Relaxed surfaces of SnInTi4Mn2 (P-4m2)

Miller indices refer to the conventional cell with roughly a = 4.6 Å, c = 6.5 Å. A slab's termination, or an adsorbate's site, needn't be the most stable one. Unless it was free, the lattice is the bulk crystal's, which may come from another functional.

A (001) slab (4 In, 8 Mn, 4 Sn and 16 Ti atoms, net moment 1.6 μB), relaxed in r2SCAN with the first 12 atoms held:
32
Lattice="4.6125 0 0 0 9.2251 0 0 0 27.7024" pbc="T T F"
Sn 0 0 12.22
Ti 2.306 2.306 12.22
Sn 0 4.613 12.22
Ti 2.306 6.919 12.22
Ti 2.306 0 13.851
Mn 0 2.306 13.851
Ti 2.306 4.613 13.851
Mn 0 6.919 13.851
Ti 0 0 15.471
In 2.306 2.306 15.471
Ti 0 4.613 15.471
In 2.306 6.919 15.471
In 2.306 0.279 7.275
Mn 0 2.073 7.628
Ti 2.306 2.585 8.942
In 2.306 6.907 8.909
Ti 0 9.024 8.99
Ti 0 4.672 9.065
Ti 0 2.287 10.464
Mn 2.306 0.089 10.556
Mn 2.306 4.602 10.6
Ti 0 6.894 10.59
Ti 0 2.383 17.038
Mn 2.306 4.532 16.97
Ti 0 7.008 17.212
Mn 2.306 9.21 17.225
Ti 2.306 2.387 18.661
Ti 2.306 6.421 18.685
Sn 0 4.54 18.779
Sn 0 0.375 18.885
Mn 0 7.074 19.901
Ti 2.306 8.646 20.011

A (001) slab (2 In, 4 Mn, 2 Sn and 8 Ti atoms, net moment 0.9 μB), relaxed in r2SCAN with the first 8 atoms held:
16
Lattice="4.6125 0 0 0 4.6125 0 0 0 26.0714" pbc="T T F"
Ti 2.306 0 10.59
Mn 0 2.306 10.589
Sn 0 0 12.22
Ti 2.306 2.306 12.22
Mn 2.306 0 13.851
Ti 0 2.306 13.851
Ti 0 0 15.471
In 2.306 2.306 15.471
Mn 2.306 0 7.334
Ti 0 2.306 7.262
Ti 0 0 8.932
In 2.306 2.306 8.967
Ti 2.306 0 17.124
Mn 0 2.306 17.075
Ti 2.306 2.306 18.638
Sn 0 0 18.735

A (100) slab (3 In, 6 Mn, 3 Sn and 12 Ti atoms, net moment 0.6 μB), relaxed in r2SCAN with the first 8 atoms held:
24
Lattice="4.6125 0 0 0 6.5011 0 0 0 26.2314" pbc="T T F"
Ti 2.306 0 11.963
Mn 0 1.631 11.963
In 2.306 3.251 11.963
Ti 0 4.87 11.963
Sn 0 0 14.269
Ti 2.306 1.631 14.269
Ti 0 3.251 14.269
Mn 2.306 4.87 14.269
In 2.306 3.23 7.178
Ti 0 4.903 7.325
Mn 0 1.57 7.381
Ti 2.306 6.456 7.436
Ti 2.306 1.67 9.604
Ti 0 3.277 9.645
Mn 2.306 4.864 9.626
Sn 0 6.5 9.685
In 2.306 3.243 16.549
Ti 2.306 0.01 16.561
Mn 0 1.62 16.626
Ti 0 4.887 16.617
Ti 0 3.192 18.813
Mn 2.306 4.841 18.819
Ti 2.306 1.608 18.862
Sn 0 6.451 19.071

A (111) slab (8 In, 16 Mn, 8 Sn and 32 Ti atoms, net moment 3.4 μB), relaxed in r2SCAN:
64
Lattice="6.5231 0 0 0 14.5467 0 0 0 26.361" pbc="T T F"
Sn 6.451 0.004 7.422
Ti 3.375 0.135 7.574
Ti 2.525 7.085 7.895
Mn 1.691 12.398 8.106
Ti 4.812 12.362 8.114
Mn 4.645 5.265 8.307
In 6.509 10.09 8.597
In 3.154 2.957 8.692
Ti 6.383 2.746 8.779
Ti 3.26 10.138 8.873
Ti 4.823 7.891 9.42
Ti 1.612 0.772 9.533
Mn 4.834 0.742 9.631
Mn 1.61 8.119 9.766
Sn 0.193 5.77 9.997
Ti 3.159 5.79 10.305
Sn 3.216 13.106 10.341
Ti 6.485 13.079 10.282
Ti 4.922 3.655 10.894
Ti 1.571 10.847 10.932
Mn 4.872 10.904 10.946
Mn 1.583 3.568 11.025
In 6.483 1.436 11.738
Ti 3.245 1.451 11.747
Ti 6.453 8.718 11.734
In 3.301 8.722 11.771
Ti 1.568 6.533 12.387
Mn 4.923 6.507 12.379
Mn 1.581 13.815 12.474
Ti 4.893 13.798 12.485
Ti 6.485 4.338 13.18
Sn 3.266 4.374 13.162
Sn 0.005 11.596 13.199
Ti 3.223 11.632 13.181
Ti 1.631 2.171 13.876
Mn 4.842 2.155 13.887
Ti 4.83 9.437 13.974
Mn 1.662 9.463 13.982
In 0.039 7.248 14.59
Ti 3.191 7.251 14.627
In 3.221 14.534 14.623
Ti 6.506 14.519 14.614
Mn 4.844 12.401 15.336
Mn 1.61 5.066 15.415
Ti 4.833 5.123 15.429
Ti 1.661 12.315 15.467
Sn 6.478 2.864 16.02
Ti 3.223 2.89 16.079
Ti 6.42 10.18 16.056
Sn 3.455 10.2 16.364
Mn 4.871 7.851 16.595
Mn 1.572 0.682 16.73
Ti 4.873 0.651 16.828
Ti 1.561 8.079 16.941
Ti 6.522 5.832 17.488
Ti 3.121 13.224 17.582
In 6.416 13.013 17.669
In 3.248 5.88 17.764
Mn 1.384 10.705 18.054
Ti 1.55 3.608 18.247
Mn 4.952 3.572 18.255
Ti 5.786 8.885 18.466
Ti 0.113 1.289 18.787
Sn 3.189 1.419 18.939

A (112) slab (5 In, 10 Mn, 5 Sn and 20 Ti atoms, net moment 1.8 μB), relaxed in r2SCAN:
40
Lattice="6.5231 0 0 0 9.2095 0 0 0 23.9175" pbc="T T F"
Sn 0.027 4.572 7.208
In 0.022 9.19 7.18
Ti 4.87 6.887 7.331
Mn 1.688 2.281 7.383
Ti 4.856 2.271 7.351
Ti 3.319 4.581 7.436
Mn 1.665 6.877 7.41
Ti 3.285 9.183 7.435
Ti 6.504 2.278 9.648
Ti 1.607 4.588 9.636
Mn 4.893 4.575 9.628
Ti 6.486 6.873 9.65
Ti 1.591 9.166 9.601
Mn 4.885 9.182 9.612
Sn 3.25 2.27 9.704
In 3.271 6.88 9.686
Mn 1.601 6.867 11.94
Mn 1.601 2.28 11.978
Ti 4.91 2.276 11.966
Ti 3.253 4.574 11.959
In 6.514 4.574 11.959
Ti 4.91 6.871 11.951
Ti 3.241 9.178 11.959
Sn 6.519 9.178 11.959
In 3.271 2.267 14.231
Sn 3.25 6.877 14.213
Ti 6.486 2.274 14.268
Ti 1.607 4.56 14.281
Mn 4.893 4.573 14.289
Ti 6.504 6.869 14.269
Ti 1.591 9.19 14.316
Mn 4.885 9.175 14.305
Mn 1.665 2.271 16.507
Ti 3.319 4.566 16.481
Mn 1.688 6.866 16.534
Ti 3.285 9.174 16.482
Ti 4.87 2.26 16.587
Ti 4.856 6.876 16.567
Sn 0.027 4.575 16.71
In 0.022 9.166 16.737

A (210) slab (5 In, 10 Mn, 5 Sn and 20 Ti atoms, net moment 0.8 μB), relaxed in r2SCAN with the first 16 atoms held:
40
Lattice="6.5011 0 0 0 10.314 0 0 0 23.9826" pbc="T T F"
Sn 0 2.063 10.444
Ti 3.251 2.063 10.444
Mn 1.631 7.22 10.444
Ti 4.87 7.22 10.444
Ti 1.631 0 11.476
Mn 4.87 0 11.476
Ti 0 5.157 11.476
In 3.251 5.157 11.476
Mn 1.631 3.094 12.507
Ti 4.87 3.094 12.507
Sn 0 8.251 12.507
Ti 3.251 8.251 12.507
Ti 0 1.031 13.538
In 3.251 1.031 13.538
Ti 1.631 6.188 13.538
Mn 4.87 6.188 13.538
Ti 1.299 0.283 7.085
In 3.26 3.1 7.309
Mn 5.259 8.603 7.445
Ti 6.438 3.143 7.492
Ti 4.863 1.012 8.313
Sn 0.035 6.219 8.302
Ti 3.339 6.098 8.421
Mn 1.677 1.175 8.643
In 3.165 9.235 9.257
Ti 1.64 4.154 9.36
Mn 4.875 4.146 9.451
Ti 0.048 9.33 9.484
Sn 0.016 4.073 14.533
Ti 3.237 4.146 14.515
Mn 1.671 9.239 14.534
Ti 4.854 9.257 14.612
Mn 4.793 2.068 15.634
Ti 6.473 7.137 15.603
Ti 1.73 2.104 15.754
In 3.252 7.19 15.755
Ti 3.17 10.188 16.493
Ti 4.831 4.888 16.617
Mn 1.632 5.032 16.619
Sn 0.049 10.283 16.587

A (113) slab (12 In, 24 Mn, 12 Sn and 48 Ti atoms, net moment 1.9 μB), relaxed in r2SCAN:
96
Lattice="6.5231 0 0 0 23.495 0 0 0 25.5297" pbc="T T F"
Sn 6.486 23.447 7.448
Ti 3.399 23.406 7.568
Mn 1.7 2.171 7.897
Ti 4.841 2.204 7.856
Ti 1.739 13.71 7.952
In 3.171 16.244 8.031
In 0.016 4.497 8.06
Mn 4.781 13.972 8.065
Ti 3.278 4.494 8.313
Ti 0.102 16.102 8.374
Ti 1.556 18.496 8.625
Mn 1.646 6.765 8.68
Ti 4.891 6.76 8.656
Mn 4.957 18.413 8.659
Sn 3.308 20.724 8.939
Sn 0.022 9.086 9.008
Ti 6.506 20.831 9.072
Ti 3.298 8.985 9.205
Ti 4.791 11.339 9.417
Mn 1.711 11.313 9.605
Ti 1.661 22.992 9.647
Mn 4.838 23.017 9.733
Ti 6.496 1.782 10.106
In 3.253 1.787 10.169
In 0.001 13.506 10.163
Ti 3.235 13.55 10.201
Ti 1.596 4.06 10.438
Ti 4.846 15.812 10.439
Mn 4.885 4.059 10.452
Mn 1.619 15.797 10.503
Sn 3.253 6.316 10.93
Ti 6.507 6.332 10.913
Ti 3.224 18.08 10.893
Sn 0.001 18.054 10.952
Mn 1.632 20.342 11.299
Ti 4.889 20.352 11.302
Ti 1.62 8.6 11.383
Mn 4.89 8.573 11.381
Ti 6.509 10.824 11.835
In 3.301 10.825 11.868
In 0.012 22.554 11.938
Ti 3.252 22.571 11.938
Mn 1.595 1.328 12.369
Ti 4.929 1.328 12.355
Ti 1.637 13.052 12.377
Mn 4.883 13.076 12.389
Sn 0 3.611 12.752
Ti 3.243 3.597 12.756
Sn 3.262 15.332 12.778
Ti 6.504 15.346 12.773
Mn 1.622 5.867 13.141
Ti 4.899 5.891 13.152
Ti 1.667 17.614 13.175
Mn 4.856 17.615 13.16
In 3.274 19.884 13.591
Ti 6.513 19.867 13.592
In 0.039 8.118 13.662
Ti 3.247 8.119 13.694
Ti 4.881 10.343 14.146
Mn 1.628 10.37 14.149
Ti 1.628 22.086 14.228
Mn 4.893 22.096 14.23
Sn 3.263 0.889 14.577
Ti 6.486 0.863 14.637
Ti 3.245 12.611 14.617
Sn 6.514 12.626 14.6
Mn 4.881 3.146 15.027
Ti 1.585 3.131 15.091
Mn 1.623 14.884 15.078
Ti 4.857 14.883 15.092
Ti 6.497 5.393 15.328
In 3.263 5.437 15.367
Ti 3.234 17.161 15.424
In 6.514 17.156 15.361
Mn 1.576 19.421 15.797
Mn 4.973 7.63 15.925
Ti 4.922 19.446 15.882
Ti 1.529 7.604 16.113
Ti 0.037 9.958 16.325
Sn 3.283 9.857 16.521
Ti 3.245 21.607 16.457
Sn 0.046 21.714 16.591
Mn 4.907 12.178 16.85
Ti 4.818 0.447 16.905
Mn 1.695 0.53 16.871
Ti 1.629 12.183 16.874
Ti 3.364 2.841 17.155
Ti 0.017 14.449 17.217
In 6.433 2.699 17.499
Mn 1.519 4.971 17.465
In 3.278 14.446 17.469
Ti 5.001 5.233 17.578
Mn 4.961 16.772 17.633
Ti 1.579 16.739 17.674
Ti 0.138 19.032 17.962
Sn 3.224 18.991 18.082

A (101) slab (6 In, 12 Mn, 6 Sn and 24 Ti atoms, net moment 3.8 μB), relaxed in r2SCAN with the first 16 atoms held:
48
Lattice="9.2095 0 0 4.5892 7.9847 0 0 0 25.0483" pbc="T T F"
Ti 6.884 3.983 11.112
Ti 11.489 3.983 11.112
Ti 9.178 7.976 11.112
Ti 13.783 7.976 11.112
Mn 9.182 2.649 12.049
Mn 6.872 6.641 12.049
Mn 4.585 2.653 12.056
Mn 11.485 6.646 12.056
Sn 2.279 1.319 12.993
In 6.884 1.319 12.993
In 4.574 5.311 12.993
Sn 9.178 5.311 12.993
Ti 6.872 3.977 13.93
Ti 11.485 3.981 13.936
Ti 9.174 7.973 13.936
Ti 13.771 7.969 13.93
Ti 2.312 1.338 7.529
Ti 6.865 1.294 7.532
Ti 4.542 5.299 7.534
Ti 9.219 5.334 7.527
Mn 6.884 3.982 8.54
Mn 9.189 7.976 8.549
Mn 13.779 7.972 8.544
Mn 11.501 3.989 8.55
Sn 4.588 2.65 9.009
In 9.194 2.652 8.998
In 6.879 6.647 8.994
Sn 11.486 6.643 9.037
Ti 2.281 1.316 10.104
Ti 6.898 1.328 10.115
Ti 4.591 5.312 10.119
Ti 9.171 5.308 10.101
Ti 4.646 2.599 14.811
Ti 9.152 2.666 14.781
Ti 11.465 6.675 14.827
Ti 6.89 6.681 15.111
Mn 7.068 1.279 15.709
Mn 2.231 1.553 15.7
Mn 4.509 5.232 15.712
Mn 9.047 5.287 15.718
Ti 13.621 7.867 16.68
In 9.451 7.964 16.725
Sn 6.761 3.774 16.795
In 11.336 4.805 17.079
Ti 9.587 2.576 17.359
Ti 3.939 2.696 17.355
Ti 8.286 5.683 17.997
Sn 2.295 0.287 18.141

A (103) slab (6 In, 12 Mn, 6 Sn and 24 Ti atoms, net moment 2.2 μB), relaxed in r2SCAN with the first 18 atoms held:
48
Lattice="4.6125 0 0 0 15.2887 0 0 0 26.4583" pbc="T T F"
Ti 2.306 7.633 11.273
Ti 0 15.272 11.263
Sn 0 2.764 11.758
In 2.306 10.409 11.758
Mn 2.306 13.185 12.243
Mn 0 5.545 12.254
Ti 2.306 0.677 12.739
Ti 0 8.321 12.739
Ti 2.306 3.458 13.234
Ti 0 11.098 13.224
In 2.306 6.234 13.719
Sn 0 13.878 13.719
Mn 0 1.371 14.215
Mn 2.306 9.01 14.205
Ti 0 4.147 14.7
Ti 2.306 11.791 14.7
Ti 0 6.923 15.186
Ti 2.306 14.572 15.195
Ti 2.306 0.419 7.382
In 2.306 3.27 7.781
Sn 0 10.986 7.916
Mn 0 13.931 8.312
Mn 2.306 5.93 8.551
Ti 0 1.339 8.757
Ti 2.306 9.125 8.906
Ti 0 4.213 9.224
Ti 2.306 11.785 9.209
Sn 0 7.054 9.623
In 2.306 14.511 9.865
Mn 2.306 1.994 10.306
Mn 0 9.716 10.385
Ti 2.306 4.796 10.827
Ti 0 12.492 10.768
In 2.306 2.1 15.617
Sn 0 9.728 15.664
Mn 2.306 4.819 16.142
Mn 0 12.47 16.15
Ti 0 15.158 16.604
Ti 2.306 7.586 16.663
Ti 0 2.612 17.299
Ti 2.306 10.402 17.308
Sn 0 5.536 17.685
In 2.306 13.328 17.855
Mn 2.306 0.88 17.995
Mn 0 8.576 18.219
Ti 0 11.459 18.417
Ti 2.306 3.527 18.468
Ti 0 0.493 19.161

A (001) slab (6 In, 12 Mn, 6 Sn and 24 Ti atoms, net moment 0.6 μB), relaxed in r2SCAN with the first 18 atoms held:
48
Lattice="4.6125 0 0 0 13.8376 0 0 0 27.7024" pbc="T T F"
Sn 0 0 12.22
Ti 2.306 2.306 12.22
Sn 0 4.613 12.22
Ti 2.306 6.919 12.22
Sn 0 9.225 12.22
Ti 2.306 11.531 12.22
Ti 2.306 0 13.851
Mn 0 2.306 13.851
Ti 2.306 4.613 13.851
Mn 0 6.919 13.851
Ti 2.306 9.225 13.851
Mn 0 11.531 13.851
Ti 0 0 15.471
In 2.306 2.306 15.471
Ti 0 4.613 15.471
In 2.306 6.919 15.471
Ti 0 9.225 15.471
In 2.306 11.531 15.471
In 2.306 9.459 7.206
In 2.306 0.095 7.279
Mn 0 2.092 7.536
Mn 0 11.458 7.571
Ti 2.306 2.506 8.883
In 2.306 6.898 8.882
Ti 0 9.052 8.946
Ti 0 4.634 9.032
Ti 2.306 11.623 8.992
Ti 0 13.807 9.052
Ti 0 2.339 10.485
Ti 0 11.474 10.497
Mn 2.306 0.042 10.565
Mn 2.306 4.579 10.583
Ti 0 6.903 10.558
Mn 2.306 9.288 10.566
Mn 2.306 4.506 17.008
Mn 2.306 0.026 17.054
Ti 0 2.304 17.096
Ti 0 11.625 17.063
Ti 0 6.984 17.195
Mn 2.306 9.215 17.218
Ti 2.306 2.294 18.623
Sn 0 0.031 18.748
Ti 2.306 6.467 18.679
Ti 2.306 11.61 18.666
Sn 0 4.52 18.782
Sn 0 9.569 18.862
Mn 0 7.044 19.933
Ti 2.306 8.653 20.044
